Relaxed crystal structures

NbRe6B3 (P63mc), relaxed in r2SCAN:
{"group": "P6_3mc", "cell": {"a": 7.652, "c": 4.817}, "sites": [["Nb", "2b", "1/3", "2/3", 0], ["Re", "6c", 0.1224, 0.8776, 0.1569], ["Re", "6c", 0.4538, 0.5462, 0.4635], ["B", "6c", 0.1852, 0.8148, 0.7343]]}

Re6OsB3 (P63mc), relaxed in r2SCAN:
{"group": "P6_3mc", "cell": {"a": 7.476, "c": 4.902}, "sites": [["Os", "2b", "1/3", "2/3", 0], ["Re", "6c", 0.1228, 0.8772, 0.1745], ["Re", "6c", 0.4548, 0.5452, 0.469], ["B", "6c", 0.1904, 0.8096, 0.7644]]}

Re4Os3B3 (P63mc), relaxed in r2SCAN:
{"group": "P6_3mc", "cell": {"a": 7.568, "c": 4.767}, "sites": [["Re", "2b", "1/3", "2/3", 0], ["Re", "6c", 0.1238, 0.8762, 0.1783], ["Os", "6c", 0.4578, 0.5422, 0.5008], ["B", "6c", 0.1899, 0.8101, 0.7516]]}

Re4Os3B3 (P63mc), relaxed in r2SCAN:
{"group": "P6_3mc", "cell": {"a": 7.477, "c": 4.875}, "sites": [["Re", "2b", "1/3", "2/3", 0], ["Os", "6c", 0.1209, 0.8791, 0.1644], ["Re", "6c", 0.4562, 0.5438, 0.4683], ["B", "6c", 0.1899, 0.8101, 0.7614]]}

Hf7Ir3 (P63mc), relaxed in r2SCAN:
{"group": "P6_3mc", "cell": {"a": 9.078, "c": 5.764}, "sites": [["Hf", "2b", "1/3", "2/3", 0], ["Hf", "6c", 0.1345, 0.8655, 0.1789], ["Hf", "6c", 0.4641, 0.5359, 0.4736], ["Ir", "6c", 0.1902, 0.8098, 0.7363]]}

HfRe6B3 (P63mc), relaxed in r2SCAN:
{"group": "P6_3mc", "cell": {"a": 7.737, "c": 4.785}, "sites": [["Hf", "2b", "1/3", "2/3", 0], ["Re", "6c", 0.1213, 0.8787, 0.1594], ["Re", "6c", 0.4544, 0.5456, 0.4705], ["B", "6c", 0.183, 0.817, 0.7297]]}
